Relaxed structures from a DFT study of Au on Cu's site at the extrinsic stacking fault on (111) in Cu (Fm-3m)

They can include metastable forms and reference structures, such as a clean host or a free molecule. Learned potentials proposed many of the starting structures, and made any amorphous part.

A guest at one site (AuCu155), relaxed in r2SCAN:
156
Lattice="7.5852 -4.3793 0 0 8.7586 0 0 0 26.8477" pbc="T T T"
Cu 5.057 -2.92 2.052
Cu 1.264 -0.73 2.052
Cu 3.792 -0.73 2.052
Cu 6.321 -0.73 2.053
Cu 0 1.46 2.052
Cu 2.528 1.46 2.051
Cu 5.057 1.46 2.052
Cu 1.264 3.649 2.052
Cu 3.793 3.649 2.052
Cu 6.321 3.65 2.053
Cu 0 5.839 2.052
Cu 2.528 5.839 2.053
Cu 6.321 -3.649 4.112
Cu 2.528 -1.46 4.111
Cu 5.056 -1.46 4.112
Cu 1.265 0.73 4.11
Cu 3.792 0.73 4.11
Cu 6.321 0.73 4.112
Cu -0.001 2.92 4.111
Cu 2.528 2.919 4.11
Cu 5.057 2.92 4.111
Cu 1.264 5.109 4.112
Cu 3.793 5.109 4.112
Cu 0.001 7.299 4.112
Cu 6.319 -2.188 6.172
Cu 0.001 0.001 6.171
Cu 2.528 -0.001 6.169
Cu 5.056 0.001 6.171
Cu 7.583 0.001 6.172
Cu 1.263 2.19 6.169
Cu 3.794 2.19 6.169
Cu 6.323 2.191 6.172
Cu 2.528 4.378 6.171
Cu 5.059 4.38 6.172
Cu 1.265 6.567 6.172
Cu 3.792 6.567 6.172
Cu 5.057 -2.92 8.232
Cu 7.579 -2.916 8.227
Cu 3.792 -0.737 8.227
Cu 6.318 -0.728 8.234
Cu 2.528 1.46 8.223
Cu 5.063 1.464 8.227
Cu 1.258 3.653 8.227
Cu 3.799 3.653 8.227
Cu 6.324 3.651 8.234
Cu 0 5.839 8.232
Cu 2.528 5.836 8.234
Cu 1.264 8.022 8.227
Cu 5.064 -1.466 10.304
Cu 7.584 -1.459 10.306
Cu 1.235 0.713 10.257
Cu 3.822 0.713 10.257
Cu 6.33 0.726 10.304
Cu 5.058 2.92 10.306
Cu 7.578 2.914 10.304
Cu 2.528 2.953 10.257
Cu 1.263 5.119 10.304
Cu 3.794 5.119 10.304
Cu 6.312 5.105 10.304
Cu 2.528 7.297 10.306
Cu 5.057 -2.92 12.387
Cu 7.526 -2.92 12.387
Cu 3.822 -0.781 12.387
Cu 6.321 -0.73 12.387
Au 2.528 1.46 12.387
Cu 5.116 1.46 12.387
Cu 6.321 3.649 12.387
Cu 1.235 3.701 12.387
Cu 3.822 3.701 12.387
Cu 0 5.839 12.387
Cu 2.528 5.839 12.387
Cu 1.235 7.977 12.387
Cu 6.312 -2.186 14.469
Cu 2.528 -0.034 14.516
Cu 5.058 -0.001 14.467
Cu 7.578 0.006 14.469
Cu 1.235 2.207 14.516
Cu 3.822 2.207 14.516
Cu 6.33 2.193 14.469
Cu 2.528 4.381 14.467
Cu 5.064 4.385 14.469
Cu 7.584 4.379 14.467
Cu 1.263 6.559 14.469
Cu 3.794 6.559 14.469
Cu 5.057 -2.92 16.541
Cu 7.579 -2.923 16.546
Cu 3.799 -0.733 16.546
Cu 6.324 -0.732 16.539
Cu 5.063 1.456 16.546
Cu 6.318 3.648 16.539
Cu 1.264 3.656 16.546
Cu 3.792 3.656 16.546
Cu 0 5.839 16.541
Cu 2.528 5.842 16.539
Cu 1.258 8.025 16.546
Cu 2.528 1.46 16.551
Cu 2.528 -1.459 18.602
Cu 5.059 -1.46 18.601
Cu 1.263 0.729 18.604
Cu 3.794 0.729 18.604
Cu 6.323 0.728 18.601
Cu 0.001 2.919 18.602
Cu 2.528 2.921 18.604
Cu 5.056 2.919 18.602
Cu 7.583 2.919 18.601
Cu 1.265 5.112 18.601
Cu 3.792 5.112 18.601
Cu 6.319 5.107 18.601
Cu 3.793 -2.189 20.661
Cu 6.321 -2.19 20.661
Cu -0.001 0 20.662
Cu 2.528 0 20.663
Cu 5.057 0 20.662
Cu 1.265 2.189 20.663
Cu 3.792 2.189 20.663
Cu 6.321 2.189 20.661
Cu 0.001 4.379 20.661
Cu 2.528 4.38 20.662
Cu 5.056 4.379 20.661
Cu 1.264 6.57 20.661
Cu 5.057 -2.92 22.721
Cu 1.264 -0.73 22.721
Cu 3.793 -0.73 22.721
Cu 6.321 -0.73 22.72
Cu 0 1.46 22.721
Cu 2.528 1.46 22.722
Cu 5.057 1.46 22.721
Cu 1.264 3.65 22.721
Cu 3.792 3.65 22.721
Cu 6.321 3.649 22.72
Cu 0 5.839 22.721
Cu 2.528 5.839 22.72
Cu 6.321 -3.649 24.781
Cu 2.528 -1.46 24.781
Cu 5.057 -1.46 24.781
Cu 1.264 0.73 24.781
Cu 3.793 0.73 24.781
Cu 6.321 0.73 24.781
Cu 0 2.92 24.781
Cu 2.528 2.92 24.781
Cu 5.057 2.92 24.781
Cu 1.264 5.109 24.781
Cu 3.793 5.109 24.781
Cu 0 7.299 24.781
Cu 3.793 -2.19 26.84
Cu 6.321 -2.19 26.84
Cu 0 0 26.84
Cu 2.528 0 26.84
Cu 5.057 0 26.84
Cu 1.264 2.19 26.84
Cu 3.793 2.19 26.84
Cu 6.321 2.19 26.84
Cu 0 4.379 26.84
Cu 2.528 4.379 26.84
Cu 5.057 4.379 26.84
Cu 1.264 6.569 26.84

A guest at one site (AuCu155), relaxed in r2SCAN:
156
Lattice="7.5852 -4.3793 0 0 8.7586 0 0 0 26.8477" pbc="T T T"
Cu 5.055 -2.919 2.049
Cu 1.264 -0.73 2.045
Cu 3.792 -0.73 2.047
Cu 6.32 -0.729 2.049
Cu -0.001 1.46 2.045
Cu 2.529 1.46 2.045
Cu 5.058 1.461 2.049
Cu 1.264 3.649 2.047
Cu 6.321 3.65 2.047
Cu 3.794 3.65 2.049
Cu 0 5.838 2.049
Cu 2.528 5.838 2.049
Cu 6.32 -3.648 4.104
Cu 5.053 -1.457 4.11
Cu 7.583 -1.46 4.104
Cu 1.264 0.73 4.1
Cu 3.793 0.731 4.104
Cu 6.321 0.73 4.114
Cu 2.53 2.92 4.104
Cu 5.061 2.922 4.11
Cu 1.264 5.104 4.11
Cu 3.793 5.109 4.114
Cu 0.001 7.297 4.104
Cu 2.527 7.297 4.104
Cu 6.311 -2.184 6.161
Cu 2.53 -0.001 6.157
Cu 5.053 0.005 6.175
Cu 7.583 -0.006 6.175
Cu 1.264 2.191 6.157
Cu 3.803 2.195 6.161
Cu 6.327 2.191 6.175
Cu 2.53 4.373 6.175
Cu 5.061 4.384 6.175
Cu 7.584 4.378 6.157
Cu 1.264 6.557 6.161
Cu 3.787 6.57 6.175
Cu 5.046 -2.913 8.236
Cu 7.554 -2.902 8.185
Cu 3.789 -0.728 8.239
Cu 6.31 -0.724 8.236
Cu 2.559 1.477 8.185
Cu 5.067 1.467 8.236
Cu 1.264 3.645 8.239
Cu 3.804 3.655 8.236
Cu 6.325 3.652 8.239
Cu 0.001 5.827 8.236
Cu 2.528 5.827 8.236
Cu 1.264 7.993 8.185
Cu 5.051 -1.456 10.319
Cu 7.55 -1.41 10.319
Au 1.264 0.73 10.319
Cu 3.853 0.735 10.319
Cu 6.321 0.73 10.319
Cu 5.063 2.923 10.319
Cu 7.56 2.865 10.319
Cu 2.563 2.969 10.319
Cu 1.264 5.102 10.319
Cu 3.793 5.109 10.319
Cu 6.261 5.115 10.319
Cu 2.554 7.244 10.319
Cu 5.047 -2.913 12.401
Cu 3.79 -0.728 12.398
Cu 6.31 -0.724 12.401
Cu 5.067 1.466 12.401
Cu 1.264 3.646 12.398
Cu 3.803 3.655 12.401
Cu 6.324 3.651 12.398
Cu 0.001 5.827 12.401
Cu 2.528 5.827 12.401
Cu 7.554 -2.902 12.45
Cu 2.56 1.478 12.45
Cu 1.264 7.993 12.45
Cu 6.312 -2.185 14.479
Cu 2.53 -0.001 14.483
Cu 5.053 0.004 14.467
Cu 7.584 -0.005 14.467
Cu 1.264 2.192 14.483
Cu 3.801 2.195 14.479
Cu 6.326 2.191 14.467
Cu 2.53 4.375 14.467
Cu 5.06 4.383 14.467
Cu 7.584 4.378 14.483
Cu 1.264 6.559 14.479
Cu 3.788 6.57 14.467
Cu 5.055 -2.919 16.538
Cu 7.584 -2.919 16.542
Cu 3.795 -0.731 16.539
Cu 6.32 -0.729 16.538
Cu 2.529 1.46 16.542
Cu 5.058 1.46 16.538
Cu 6.319 3.648 16.539
Cu 1.264 3.652 16.539
Cu 3.794 3.651 16.538
Cu -0.001 5.838 16.538
Cu 2.529 5.838 16.538
Cu 1.264 8.028 16.542
Cu 2.529 -1.46 18.597
Cu 5.058 -1.46 18.598
Cu 1.264 0.73 18.598
Cu 3.793 0.729 18.597
Cu 6.321 0.73 18.597
Cu 0 2.92 18.597
Cu 2.528 2.92 18.597
Cu 5.056 2.919 18.598
Cu 7.584 2.919 18.597
Cu 1.264 5.11 18.598
Cu 3.793 5.109 18.597
Cu 6.32 5.109 18.597
Cu 3.793 -2.19 20.657
Cu 6.321 -2.19 20.657
Cu 0 0 20.657
Cu 2.528 0 20.657
Cu 5.057 0 20.657
Cu 1.264 2.19 20.657
Cu 3.792 2.189 20.657
Cu 6.321 2.19 20.657
Cu 0 4.379 20.657
Cu 2.528 4.379 20.657
Cu 5.057 4.379 20.657
Cu 1.264 6.569 20.657
Cu 5.057 -2.919 22.716
Cu 1.264 -0.73 22.716
Cu 3.792 -0.73 22.716
Cu 6.321 -0.73 22.716
Cu 0 1.46 22.716
Cu 2.528 1.46 22.716
Cu 5.057 1.46 22.716
Cu 1.264 3.649 22.716
Cu 3.793 3.649 22.716
Cu 6.321 3.649 22.716
Cu 0 5.839 22.716
Cu 2.528 5.839 22.716
Cu 6.321 -3.649 24.776
Cu 2.528 -1.46 24.776
Cu 5.056 -1.46 24.776
Cu 1.264 0.73 24.776
Cu 3.793 0.73 24.776
Cu 6.321 0.73 24.776
Cu 0 2.92 24.776
Cu 2.529 2.92 24.776
Cu 5.057 2.92 24.776
Cu 1.264 5.109 24.776
Cu 3.793 5.109 24.776
Cu 0 7.298 24.776
Cu 3.792 -2.19 26.836
Cu 6.32 -2.189 26.836
Cu 0 0 26.834
Cu 2.528 0 26.834
Cu 5.057 0.001 26.836
Cu 1.264 2.19 26.834
Cu 3.793 2.19 26.836
Cu 6.322 2.19 26.836
Cu 0 4.379 26.836
Cu 2.529 4.379 26.836
Cu 5.057 4.38 26.836
Cu 1.264 6.568 26.836

A guest at one site (AuCu155), relaxed in r2SCAN:
156
Lattice="7.5852 -4.3793 0 0 8.7586 0 0 0 26.8477" pbc="T T T"
Cu 5.057 -2.92 2.05
Cu 7.584 -2.918 2.041
Cu 3.792 -0.731 2.041
Cu 6.317 -0.727 2.046
Cu 2.528 1.46 2.037
Cu 5.058 1.461 2.041
Cu 1.262 3.649 2.041
Cu 3.794 3.649 2.041
Cu 6.325 3.652 2.046
Cu 0 5.839 2.05
Cu 2.528 5.834 2.046
Cu 1.265 8.027 2.041
Cu 6.325 -3.645 4.11
Cu 5.051 -1.459 4.11
Cu 7.575 -1.454 4.097
Cu 1.263 0.729 4.093
Cu 3.794 0.729 4.093
Cu 6.317 0.734 4.11
Cu 2.528 2.921 4.093
Cu 5.067 2.925 4.097
Cu 1.262 5.103 4.11
Cu 3.795 5.103 4.11
Cu 0.006 7.3 4.11
Cu 2.528 7.287 4.097
Cu 2.528 -0.037 6.122
Cu 1.232 2.208 6.122
Cu 3.825 2.208 6.122
Cu 6.31 -2.183 6.173
Cu 0.002 0.001 6.175
Cu 5.055 0.001 6.175
Cu 7.575 0.006 6.173
Cu 6.331 2.196 6.173
Cu 2.528 4.377 6.175
Cu 5.067 4.385 6.173
Cu 1.264 6.557 6.173
Cu 3.792 6.557 6.173
Au 2.528 1.46 8.245
Cu 5.057 -2.92 8.251
Cu 7.526 -2.918 8.25
Cu 3.821 -0.782 8.25
Cu 6.32 -0.729 8.251
Cu 5.116 1.461 8.25
Cu 1.234 3.7 8.25
Cu 3.823 3.7 8.25
Cu 6.322 3.65 8.251
Cu 0 5.839 8.251
Cu 2.528 5.838 8.251
Cu 1.235 7.977 8.25
Cu 5.064 -1.466 10.335
Cu 7.584 -1.459 10.332
Cu 6.33 0.726 10.335
Cu 5.058 2.92 10.332
Cu 7.578 2.914 10.335
Cu 1.263 5.119 10.335
Cu 3.794 5.119 10.335
Cu 6.312 5.106 10.335
Cu 2.528 7.298 10.332
Cu 1.236 0.713 10.379
Cu 3.821 0.713 10.379
Cu 2.528 2.953 10.379
Cu 5.057 -2.92 12.404
Cu 7.579 -2.916 12.409
Cu 3.792 -0.737 12.409
Cu 6.318 -0.728 12.402
Cu 2.528 1.46 12.413
Cu 5.063 1.463 12.409
Cu 1.258 3.653 12.409
Cu 3.799 3.653 12.409
Cu 6.323 3.651 12.402
Cu 0 5.839 12.404
Cu 2.528 5.836 12.402
Cu 1.264 8.022 12.409
Cu 6.32 -2.188 14.469
Cu 0.001 0 14.47
Cu 2.528 -0.001 14.471
Cu 5.056 0 14.47
Cu 7.583 0 14.469
Cu 1.263 2.19 14.471
Cu 3.794 2.19 14.471
Cu 6.322 2.191 14.469
Cu 2.528 4.379 14.47
Cu 5.059 4.38 14.469
Cu 1.265 6.567 14.469
Cu 3.792 6.567 14.469
Cu 5.057 -2.92 16.535
Cu 1.264 -0.731 16.534
Cu 3.793 -0.731 16.534
Cu 6.321 -0.73 16.535
Cu -0.001 1.46 16.534
Cu 2.528 1.46 16.534
Cu 5.057 1.46 16.534
Cu 1.264 3.65 16.534
Cu 3.793 3.65 16.534
Cu 6.321 3.65 16.535
Cu 0 5.839 16.535
Cu 2.528 5.839 16.535
Cu 6.321 -3.649 18.593
Cu 2.528 -1.46 18.593
Cu 5.057 -1.46 18.593
Cu 1.264 0.73 18.592
Cu 3.793 0.73 18.592
Cu 6.321 0.73 18.593
Cu 0 2.92 18.593
Cu 2.528 2.92 18.592
Cu 5.057 2.92 18.593
Cu 1.264 5.109 18.593
Cu 3.793 5.109 18.593
Cu 0 7.299 18.593
Cu 3.793 -2.19 20.653
Cu 6.321 -2.19 20.653
Cu 0 0 20.653
Cu 2.528 0 20.652
Cu 5.057 0 20.653
Cu 1.264 2.19 20.652
Cu 3.792 2.19 20.652
Cu 6.321 2.19 20.653
Cu 0 4.379 20.653
Cu 2.528 4.379 20.653
Cu 5.057 4.379 20.653
Cu 1.264 6.569 20.653
Cu 5.057 -2.92 22.712
Cu 1.264 -0.73 22.712
Cu 3.792 -0.73 22.712
Cu 6.321 -0.73 22.712
Cu 0 1.46 22.712
Cu 2.528 1.46 22.711
Cu 5.057 1.46 22.712
Cu 1.264 3.649 22.712
Cu 3.793 3.649 22.712
Cu 6.321 3.65 22.712
Cu 0 5.839 22.712
Cu 2.528 5.839 22.712
Cu 6.321 -3.649 24.772
Cu 2.528 -1.461 24.772
Cu 5.056 -1.46 24.772
Cu 1.264 0.73 24.77
Cu 3.793 0.73 24.77
Cu 6.321 0.73 24.772
Cu -0.001 2.92 24.772
Cu 2.528 2.92 24.77
Cu 5.057 2.92 24.772
Cu 1.264 5.109 24.772
Cu 3.793 5.109 24.772
Cu 0.001 7.299 24.772
Cu 6.32 -2.189 26.833
Cu 0.001 0 26.83
Cu 2.528 0 26.829
Cu 5.056 0 26.83
Cu 7.584 0.001 26.833
Cu 1.264 2.19 26.829
Cu 3.793 2.19 26.829
Cu 6.322 2.19 26.833
Cu 2.528 4.379 26.83
Cu 5.058 4.38 26.833
Cu 1.264 6.567 26.833
Cu 3.793 6.567 26.833

A guest at one site (AuCu155), relaxed in r2SCAN:
156
Lattice="7.5852 -4.3793 0 0 8.7586 0 0 0 26.8477" pbc="T T T"
Cu 5.057 -2.92 2.059
Cu 7.526 -2.92 2.059
Cu 3.822 -0.781 2.059
Cu 6.321 -0.73 2.059
Au 2.528 1.46 2.059
Cu 5.116 1.46 2.059
Cu 6.321 3.649 2.059
Cu 1.235 3.701 2.059
Cu 3.822 3.701 2.059
Cu 0 5.839 2.059
Cu 2.528 5.839 2.059
Cu 1.234 7.977 2.059
Cu 2.528 -1.458 4.135
Cu 5.067 -1.466 4.137
Cu 6.331 0.724 4.137
Cu 0.002 2.919 4.135
Cu 5.055 2.919 4.135
Cu 7.575 2.914 4.137
Cu 1.264 5.121 4.137
Cu 3.793 5.121 4.137
Cu 6.311 5.103 4.137
Cu 1.233 0.712 4.186
Cu 3.824 0.712 4.186
Cu 2.528 2.956 4.186
Cu 3.794 -2.184 6.2
Cu 6.325 -2.194 6.2
Cu 2.528 -0.002 6.216
Cu 5.067 -0.006 6.212
Cu 1.263 2.191 6.216
Cu 3.794 2.191 6.216
Cu 6.317 2.185 6.2
Cu 0.006 4.378 6.2
Cu 2.528 4.391 6.212
Cu 5.051 4.378 6.2
Cu 7.575 4.374 6.212
Cu 1.262 6.575 6.2
Cu 5.057 -2.92 8.26
Cu 1.262 -0.73 8.268
Cu 3.794 -0.73 8.268
Cu 6.325 -0.732 8.263
Cu -0.001 1.458 8.268
Cu 2.528 1.46 8.271
Cu 5.058 1.458 8.268
Cu 6.317 3.647 8.263
Cu 1.265 3.651 8.268
Cu 3.792 3.651 8.268
Cu 0 5.839 8.26
Cu 2.528 5.843 8.263
Cu 2.528 -1.459 10.331
Cu 5.058 -1.46 10.329
Cu 1.264 0.73 10.333
Cu 3.793 0.73 10.333
Cu 6.322 0.729 10.329
Cu 0 2.919 10.331
Cu 2.528 2.92 10.333
Cu 5.057 2.919 10.331
Cu 7.584 2.919 10.329
Cu 1.264 5.11 10.329
Cu 3.793 5.11 10.329
Cu 6.32 5.109 10.329
Cu 5.057 -2.92 12.393
Cu 1.264 -0.73 12.394
Cu 3.793 -0.73 12.394
Cu 6.321 -0.73 12.393
Cu -0.001 1.46 12.394
Cu 2.528 1.46 12.395
Cu 5.057 1.46 12.394
Cu 1.264 3.65 12.394
Cu 3.793 3.65 12.394
Cu 6.321 3.65 12.393
Cu 0 5.839 12.393
Cu 2.528 5.839 12.393
Cu 3.793 -2.19 14.456
Cu 6.321 -2.189 14.456
Cu 0 0 14.457
Cu 2.528 0 14.456
Cu 5.057 0 14.457
Cu 1.264 2.19 14.456
Cu 3.793 2.19 14.456
Cu 6.321 2.19 14.456
Cu 0 4.379 14.456
Cu 2.528 4.379 14.457
Cu 5.057 4.379 14.456
Cu 1.264 6.569 14.456
Cu 5.057 -2.92 16.521
Cu 1.264 -0.73 16.521
Cu 3.793 -0.73 16.521
Cu 6.321 -0.73 16.521
Cu 0 1.46 16.521
Cu 2.528 1.46 16.521
Cu 5.057 1.46 16.521
Cu 1.264 3.65 16.521
Cu 3.793 3.65 16.521
Cu 6.321 3.65 16.521
Cu 0 5.839 16.521
Cu 2.528 5.839 16.521
Cu 6.321 -3.649 18.58
Cu 2.528 -1.46 18.58
Cu 5.056 -1.46 18.58
Cu 1.264 0.73 18.578
Cu 3.793 0.73 18.578
Cu 6.321 0.73 18.58
Cu -0.001 2.92 18.58
Cu 2.528 2.92 18.578
Cu 5.057 2.92 18.58
Cu 1.264 5.109 18.58
Cu 3.793 5.109 18.58
Cu 0 7.299 18.58
Cu 6.32 -2.189 20.641
Cu 0 0 20.638
Cu 2.528 0 20.637
Cu 5.056 0 20.638
Cu 7.584 0.001 20.641
Cu 1.264 2.19 20.637
Cu 3.793 2.19 20.637
Cu 6.322 2.19 20.641
Cu 2.528 4.379 20.638
Cu 5.058 4.38 20.641
Cu 1.264 6.568 20.641
Cu 3.793 6.568 20.641
Cu 5.057 -2.92 22.704
Cu 1.265 -0.731 22.696
Cu 3.792 -0.731 22.696
Cu 6.317 -0.728 22.701
Cu -0.001 1.461 22.696
Cu 2.528 1.46 22.693
Cu 5.058 1.461 22.696
Cu 1.262 3.649 22.696
Cu 3.794 3.649 22.696
Cu 6.325 3.652 22.701
Cu 0 5.839 22.704
Cu 2.528 5.835 22.701
Cu 1.263 0.729 24.749
Cu 3.794 0.729 24.749
Cu 2.528 2.921 24.749
Cu 6.325 -3.645 24.765
Cu 5.051 -1.459 24.765
Cu 7.575 -1.454 24.753
Cu 6.317 0.734 24.765
Cu 5.067 2.925 24.753
Cu 1.262 5.104 24.765
Cu 3.794 5.104 24.765
Cu 0.006 7.3 24.765
Cu 2.528 7.287 24.753
Cu 6.311 -2.184 26.828
Cu 0.002 0.001 26.83
Cu 2.528 -0.036 26.779
Cu 5.055 0.001 26.83
Cu 7.575 0.006 26.828
Cu 1.233 2.208 26.779
Cu 3.824 2.208 26.779
Cu 6.331 2.196 26.828
Cu 2.528 4.378 26.83
Cu 5.067 4.385 26.828
Cu 1.264 6.557 26.828
Cu 3.793 6.557 26.828

A guest at one site (AuCu155), relaxed in r2SCAN:
156
Lattice="7.5852 -4.3793 0 0 8.7586 0 0 0 26.8477" pbc="T T T"
Cu 5.058 -2.92 2.071
Cu 1.296 -0.748 2.122
Cu 3.803 -0.736 2.073
Cu 6.321 -0.718 2.073
Cu 0 1.496 2.122
Cu 2.527 1.459 2.071
Cu 5.047 1.454 2.073
Cu 3.782 3.644 2.073
Cu 6.29 3.631 2.122
Cu 1.264 3.661 2.073
Cu 0 5.841 2.071
Cu 2.539 5.833 2.073
Cu 2.538 -1.465 4.148
Cu 5.063 -1.461 4.136
Cu 3.789 0.725 4.136
Cu 6.319 0.736 4.136
Cu 0 2.931 4.148
Cu 2.523 2.918 4.136
Cu 5.047 2.914 4.148
Cu 1.266 5.115 4.136
Cu 3.797 5.105 4.136
Cu 6.319 -3.649 4.152
Cu 1.266 0.731 4.152
Cu 0 7.297 4.152
Cu 3.796 -2.192 6.2
Cu 6.322 -2.188 6.205
Cu 0 0 6.208
Cu 2.529 -0.002 6.205
Cu 5.057 0 6.197
Cu 1.263 2.191 6.205
Cu 3.789 2.187 6.2
Cu 6.319 2.19 6.205
Cu 0 4.384 6.2
Cu 2.528 4.379 6.197
Cu 5.056 4.378 6.205
Cu 1.266 6.569 6.205
Cu 5.057 -2.92 8.262
Cu 1.265 -0.73 8.264
Cu 3.794 -0.731 8.26
Cu 6.321 -0.729 8.26
Cu 0 1.46 8.264
Cu 2.528 1.46 8.262
Cu 5.056 1.459 8.26
Cu 3.791 3.649 8.26
Cu 6.321 3.649 8.264
Cu 1.264 3.651 8.26
Cu 0 5.84 8.262
Cu 2.53 5.838 8.26
Cu 6.321 -3.649 10.327
Cu 2.529 -1.46 10.325
Cu 5.057 -1.46 10.325
Cu 1.264 0.73 10.327
Cu 3.792 0.73 10.325
Cu 6.321 0.73 10.325
Cu 0 2.92 10.325
Cu 2.528 2.92 10.325
Cu 5.056 2.919 10.325
Cu 1.264 5.109 10.325
Cu 3.793 5.109 10.325
Cu 0 7.299 10.327
Cu 5.056 -2.919 12.389
Cu 1.264 -0.73 12.389
Cu 3.793 -0.73 12.389
Cu 6.321 -0.73 12.389
Cu 0 1.46 12.389
Cu 2.529 1.46 12.389
Cu 5.057 1.46 12.389
Cu 1.264 3.649 12.389
Cu 3.793 3.649 12.389
Cu 6.321 3.649 12.389
Cu 0 5.839 12.389
Cu 2.528 5.839 12.389
Cu 3.792 -2.189 14.452
Cu 6.321 -2.19 14.452
Cu 0 0 14.452
Cu 2.529 0 14.452
Cu 5.057 0 14.452
Cu 1.265 2.19 14.452
Cu 3.793 2.19 14.452
Cu 6.321 2.189 14.452
Cu 0 4.379 14.452
Cu 2.528 4.379 14.452
Cu 5.057 4.38 14.452
Cu 1.264 6.569 14.452
Cu 5.056 -2.919 16.517
Cu 1.264 -0.73 16.515
Cu 3.792 -0.729 16.517
Cu 6.321 -0.73 16.517
Cu 0 1.46 16.515
Cu 2.529 1.46 16.517
Cu 5.057 1.46 16.517
Cu 1.265 3.649 16.517
Cu 3.793 3.65 16.517
Cu 6.321 3.649 16.515
Cu 0 5.838 16.517
Cu 2.528 5.839 16.517
Cu 6.321 -3.649 18.572
Cu 2.528 -1.46 18.574
Cu 5.056 -1.459 18.576
Cu 1.265 0.73 18.572
Cu 3.794 0.731 18.576
Cu 6.321 0.729 18.576
Cu 0 2.919 18.574
Cu 2.53 2.92 18.576
Cu 5.057 2.92 18.574
Cu 1.264 5.108 18.576
Cu 3.791 5.11 18.576
Cu 0 7.298 18.572
Cu 3.789 -2.187 20.637
Cu 6.319 -2.19 20.632
Cu 0 0 20.629
Cu 2.529 0.002 20.632
Cu 5.057 0 20.641
Cu 1.266 2.189 20.632
Cu 3.796 2.192 20.637
Cu 6.322 2.188 20.632
Cu 0 4.375 20.637
Cu 2.528 4.379 20.641
Cu 5.056 4.381 20.632
Cu 1.263 6.568 20.632
Cu 5.047 -2.914 22.689
Cu 1.266 -0.731 22.685
Cu 3.789 -0.725 22.701
Cu 6.319 -0.736 22.701
Cu 0 1.462 22.685
Cu 2.538 1.465 22.689
Cu 5.063 1.461 22.701
Cu 1.266 3.644 22.701
Cu 6.319 3.649 22.685
Cu 3.797 3.654 22.701
Cu 0 5.828 22.689
Cu 2.523 5.84 22.701
Cu 6.289 -3.631 24.715
Cu 1.296 0.748 24.715
Cu 0 7.262 24.715
Cu 2.527 -1.459 24.766
Cu 5.047 -1.454 24.764
Cu 3.803 0.736 24.764
Cu 6.321 0.718 24.764
Cu 0 2.918 24.766
Cu 2.539 2.925 24.764
Cu 5.058 2.92 24.766
Cu 1.264 5.097 24.764
Cu 3.782 5.115 24.764
Cu 3.793 -2.19 26.842
Cu 6.291 -2.138 26.842
Au 0 0 26.842
Cu 2.588 0 26.842
Cu 5.057 0 26.842
Cu 6.291 2.138 26.842
Cu 1.294 2.241 26.842
Cu 3.793 2.19 26.842
Cu 0 4.379 26.842
Cu 2.528 4.379 26.842
Cu 4.997 4.379 26.842
Cu 1.294 6.517 26.842
